Relaxed structures: Pm-3m TmAu(110) on F-43m CuI(110)

3 cells of TmAu(110) on 2 of CuI(110), with [1-11] along [001]; the film is strained by −1.5% and −1.5% in the plane and +1.7% along its normal. The learned potential PET-MAD placed the film on the substrate, for up to three pairs of terminations. DFT then relaxed up to 6 Å on each side of the interface, with the rest of the substrate held and the rest of the film rigid, and the same atoms of each slab alone.

The interface (15 Au, 18 Cu, 18 I and 15 Tm atoms), relaxed in r2SCAN+rVV10:
66
Lattice="0 5.9851 0 -8.4643 0 0 0 0 43.2" pbc="T T F"
I -6.365 1.431 6.55
I -2.132 1.431 6.55
Cu -4.25 0.667 7.741
Cu -0.018 0.667 7.741
Cu -6.327 2.717 8.732
Cu -2.095 2.717 8.732
I -8.451 4.346 8.864
I -4.219 4.346 8.864
Cu -8.458 5.941 10.865
Cu -4.226 5.941 10.865
I -6.344 1.448 10.987
I -2.112 1.448 10.987
Cu -6.348 2.993 13.061
Cu -2.116 2.993 13.061
I -4.232 4.489 13.061
I 0 4.489 13.061
Cu -4.232 0 15.178
Cu 0 0 15.178
I -6.348 1.496 15.178
I -2.116 1.496 15.178
Cu -6.348 2.993 17.294
Cu -2.116 2.993 17.294
I -4.232 4.489 17.294
I 0 4.489 17.294
I -2.144 1.406 19.328
Cu -8.392 0.049 19.372
Cu -4.352 0.016 19.4
I -6.364 1.603 19.481
Cu -2.178 2.93 21.354
I -4.181 4.494 21.535
I -0.13 4.5 21.488
Cu -6.393 3.261 21.994
I -6.184 1.08 23.349
I -2.11 1.558 23.554
Cu -7.654 4.482 24.001
Cu -5.242 4.018 24.147
Tm -4.227 0.35 25.784
Tm -1.548 3.993 25.826
Tm -7.099 2.312 25.916
Au -1.333 1.007 26.421
Au -4.309 3.339 26.375
Au -7.175 5.223 26.375
Au -5.663 1.215 28.271
Au -0.086 3.243 28.437
Au -2.895 5.167 28.37
Tm -2.869 2.176 28.63
Tm -0.019 0.21 28.688
Tm -5.685 4.225 28.678
Tm -4.269 0.211 31.093
Au -1.447 1.209 31.093
Tm -7.09 2.207 31.093
Au -4.269 3.204 31.093
Tm -1.447 4.202 31.093
Au -7.09 5.199 31.093
Tm -0.045 0.211 33.662
Tm -2.866 2.206 33.662
Tm -5.688 4.201 33.662
Au -5.69 1.21 33.93
Au -0.047 3.205 33.93
Au -2.868 5.2 33.93
Au -1.459 1.211 36.075
Au -4.28 3.206 36.075
Au -7.102 5.201 36.075
Tm -4.278 0.215 36.441
Tm -7.1 2.21 36.441
Tm -1.457 4.205 36.441

The strained slab of Pm-3m TmAu(110) alone (15 Au and 15 Tm atoms), relaxed in r2SCAN+rVV10:
30
Lattice="0 5.9851 0 -8.4643 0 0 0 0 24" pbc="T T F"
Tm -4.336 0.22 6.895
Tm -7.158 2.215 6.895
Tm -1.515 4.21 6.895
Au -1.515 1.218 7.191
Au -4.336 3.212 7.191
Au -7.158 5.207 7.191
Au -5.749 1.218 9.395
Au -0.106 3.213 9.395
Au -2.927 5.208 9.395
Tm -0.104 0.221 9.517
Tm -2.925 2.216 9.517
Tm -5.747 4.211 9.517
Tm -4.331 0.219 11.987
Au -1.51 1.217 11.987
Tm -7.153 2.214 11.987
Au -4.331 3.212 11.987
Tm -1.51 4.209 11.987
Au -7.153 5.207 11.987
Tm -0.107 0.218 14.556
Tm -2.929 2.214 14.556
Tm -5.75 4.209 14.556
Au -5.752 1.218 14.824
Au -0.109 3.213 14.824
Au -2.931 5.208 14.824
Au -1.521 1.218 16.969
Au -4.343 3.213 16.969
Au -7.164 5.208 16.969
Tm -4.341 0.222 17.334
Tm -7.162 2.217 17.334
Tm -1.519 4.213 17.334
